Relaxed structures from a DFT study of an O vacancy near the interface of orthorhombic HfO2(100) on amorphous SiO2

They can include metastable forms and reference structures, such as a clean host or a free molecule. Learned potentials proposed many of the starting structures, and made any amorphous part.

A reaction's end (HHf50O173Si37, charge +1), relaxed in HSE06:
261
Lattice="11.2608 0 0 0.0512 11.2991 0 0 0 25.829" pbc="T T T"
O 11.162 10.216 0.045
O 6.713 1.064 0.148
O 2.859 6.003 0.15
O 4.931 7.643 0.213
O 9.271 1.892 0.288
O 0.331 6.752 0.311
O 7.234 8.838 0.259
O 4.867 4.136 0.423
O 2.445 10.911 0.388
Hf 2.4 1.828 0.936
Hf 9.073 4.098 0.938
Hf 1.081 4.945 0.939
Hf 3.542 9.277 1.063
Hf 11.245 8.558 1.179
Hf 5.882 2.779 1.344
Hf 4.612 5.87 1.268
Hf 6.804 10.673 1.255
Hf 10.421 0.599 1.431
Hf 8.189 7.369 1.387
O 4.22 1.597 1.787
O 10.861 3.691 1.846
O 8.755 10.7 1.755
O 6.545 6.182 1.873
O 1.847 8.423 1.889
O 7.669 3.314 2.412
O 2.014 3.385 2.429
O 5.306 10.054 2.396
O 0.938 1.085 2.458
O 9.878 7.896 2.542
O 8.85 5.581 2.567
O 4.147 7.877 2.633
O 6.465 1.006 2.723
O 3.219 5.562 2.651
O 10.991 10.181 2.681
O 0.72 6.116 2.936
O 5.295 3.979 3.034
O 7.474 8.641 2.977
O 3.011 10.68 3.041
O 9.769 1.614 3.114
Hf 4.586 0.507 3.589
Hf 0.262 2.827 3.6
Hf 7.029 5.086 3.623
Hf 2.41 7.293 3.59
Hf 9.234 9.65 3.698
Hf 5.626 8.56 3.943
Hf 7.922 1.799 4.007
Hf 3.422 4.048 3.994
Hf 10.262 6.27 3.993
Hf 1.254 10.829 3.98
O 3.489 1.958 4.473
O 10.304 4.215 4.517
O 5.808 6.501 4.472
O 1.249 8.743 4.501
O 8.079 11.052 4.535
O 0.509 1.283 5.041
O 7.282 3.549 5.044
O 9.535 8.067 5.03
O 5.048 10.318 5.016
O 2.745 5.8 5.101
O 1.672 3.533 5.203
O 8.434 5.801 5.187
O 3.929 8.054 5.233
O 6.166 1.29 5.31
O 10.679 10.328 5.279
O 4.661 4.249 5.709
O 0.171 6.506 5.712
O 6.924 8.797 5.668
O 2.446 11.045 5.731
O 9.131 2.011 5.761
Hf 4.566 6.32 6.231
Hf 0.077 8.583 6.249
Hf 2.293 1.791 6.26
Hf 9.072 4.062 6.256
Hf 6.835 10.845 6.256
Hf 10.32 0.62 6.618
Hf 5.836 2.865 6.632
Hf 1.364 5.111 6.621
Hf 8.086 7.401 6.553
Hf 3.631 9.641 6.588
O 6.396 6.219 7.099
O 1.918 8.511 7.116
O 4.115 1.734 7.183
O 10.9 3.973 7.165
O 8.64 10.784 7.183
O 0.836 1.133 7.634
O 9.857 7.926 7.603
O 5.387 10.21 7.639
O 7.606 3.431 7.693
O 3.157 5.639 7.668
O 8.734 5.66 7.791
O 4.276 7.95 7.827
O 6.506 1.153 7.95
O 1.994 3.38 7.889
O 10.982 10.18 7.878
O 0.782 6.247 8.322
O 7.505 8.542 8.312
O 9.746 1.755 8.419
O 5.249 3.949 8.403
O 3.057 10.774 8.384
Hf 2.53 7.39 8.824
Hf 4.728 0.628 8.912
Hf 0.188 2.874 8.91
Hf 6.912 5.212 8.873
Hf 9.18 9.692 8.882
Hf 10.166 6.353 9.098
Hf 1.214 10.801 9.182
Hf 7.896 1.956 9.303
Hf 3.425 4.054 9.29
Hf 5.682 8.683 9.257
O 1.258 8.734 9.626
O 5.67 6.594 9.665
O 10.254 4.319 9.779
O 3.542 1.963 9.96
O 8.332 11.268 9.963
O 0.567 1.23 10.198
O 2.732 5.823 10.229
O 9.605 8.09 10.161
O 5.163 10.444 10.239
O 7.278 3.729 10.378
O 8.379 5.976 10.361
O 1.616 3.522 10.537
O 3.879 8.189 10.523
O 10.721 10.286 10.508
O 6.183 1.468 10.588
O 7.043 8.974 10.887
O 4.644 4.311 11.02
O 11.275 6.471 10.975
O 9.087 2.244 11.131
O 2.277 10.854 11.114
Hf 0.189 8.469 11.319
Hf 4.448 6.401 11.415
Hf 2.236 1.591 11.451
Hf 9.013 4.312 11.467
Hf 9.918 0.504 11.618
Hf 6.723 10.963 11.637
Hf 1.25 5.174 11.835
Hf 8.223 7.593 11.782
Hf 5.907 3.078 12.069
O 6.384 6.412 12.112
O 1.82 8.277 12.313
Hf 3.371 9.513 12.3
O 10.821 3.938 12.437
O 8.463 11.071 12.553
O 9.887 8.542 12.747
O 3.003 5.802 12.796
O 3.472 0.971 12.931
O 8.818 5.892 12.963
O 6.098 1.296 13.085
O 1.883 3.209 13.136
O 4.613 7.754 13.14
O 5.202 10.38 13.059
Si 0.222 2.619 13.154
O 7.476 3.888 13.156
O 10.879 10.793 13.393
O 4.509 3.401 13.522
Si 6.11 7.27 13.526
O 7.298 8.314 13.474
O 0.775 5.86 13.697
Si 4.81 0.54 13.754
H 0.277 11.186 13.987
Si 7.839 5.216 14.105
Si 10.246 9.381 14.084
O 2.697 9.865 14.175
Si 3.116 3.462 14.303
Si 2.244 6.096 14.275
O 6.505 6.066 14.573
O 11.051 2.51 14.686
O 0.297 8.766 14.756
O 2.817 4.83 15.103
O 2.502 7.408 15.154
Si 1.877 8.901 15.16
O 9.1 9.575 15.177
O 4.786 0.698 15.374
O 2.845 2.309 15.408
O 8.692 5 15.449
O 0.372 0.254 15.938
Si 11.025 1.751 16.099
Si 4.087 1.839 16.33
O 9.472 1.579 16.495
O 5.012 3.174 16.509
O 9.496 7.339 16.452
Si 9.386 5.753 16.718
Si 9.16 8.909 16.669
O 1.778 9.482 16.686
O 10.784 5.006 17.027
Si 0.562 10.441 17.149
O 0.553 2.633 17.19
O 7.459 3.053 17.261
O 10.414 9.653 17.39
O 7.744 9.107 17.452
Si 6.011 3.571 17.719
O 3.656 1.389 17.831
Si 8.665 2.139 17.776
Si 11.058 3.776 18.058
O 6.077 5.138 18.143
O 8.602 5.545 18.095
O 0.814 0.012 18.476
O 8.07 0.896 18.599
O 9.711 3.049 18.622
Si 7.035 8.874 18.918
O 5.547 2.719 19.006
Si 7.316 5.779 19.009
O 5.42 9 19.165
Si 4.234 1.831 19.303
O 0.675 4.252 19.298
O 7.3 7.346 19.319
O 1.221 6.834 19.637
Si 8.409 0.072 19.942
O 7.729 9.937 19.916
Si 0.318 10.9 19.947
O 0.553 9.323 19.987
O 4.681 0.517 20.101
O 10.028 11.185 20.072
O 3.283 2.649 20.344
Si 1.143 5.373 20.333
O 7.458 5.022 20.42
O 3.046 8.634 20.372
Si 1.507 8.166 20.515
Si 4.643 8.731 20.582
O 2.62 5.077 20.877
O 0.989 0.41 21.12
O 7.968 0.951 21.195
O 5.068 4.339 21.187
O 5.172 7.397 21.33
Si 3.555 3.887 21.389
O 0.175 5.454 21.634
Si 4.665 0.153 21.682
Si 6.563 4.599 21.694
O 4.997 9.876 21.672
O 1.002 7.897 22.032
O 7.185 3.249 22.294
O 3.254 0.447 22.35
Si 7.223 1.653 22.404
Si 1.682 0.645 22.541
O 5.749 1.013 22.51
O 6.48 5.754 22.827
Si 0.424 6.575 22.785
Si 5.449 7.002 22.874
O 3.344 3.652 22.985
O 1.369 2.115 23.14
O 4.073 6.679 23.638
O 10.332 6.717 23.647
O 6.16 8.208 23.718
O 1.237 10.864 23.654
O 8.079 1.37 23.756
O 1.597 6.212 23.82
Si 2.497 2.833 24.099
Si 2.801 6.942 24.631
O 3.305 1.734 24.941
O 2.638 8.466 25.144
Si 7.905 1.9 25.244
Si 10.136 6.413 25.239
Si 5.864 8.672 25.215
Si 1.144 11.055 25.235
O 1.865 3.561 25.467
O 10.629 4.768 25.503
O 7.414 3.398 25.607
O 5.194 10.092 25.613
O 0.585 1.219 25.761
O 8.594 5.871 25.8
O 9.639 7.959 25.826
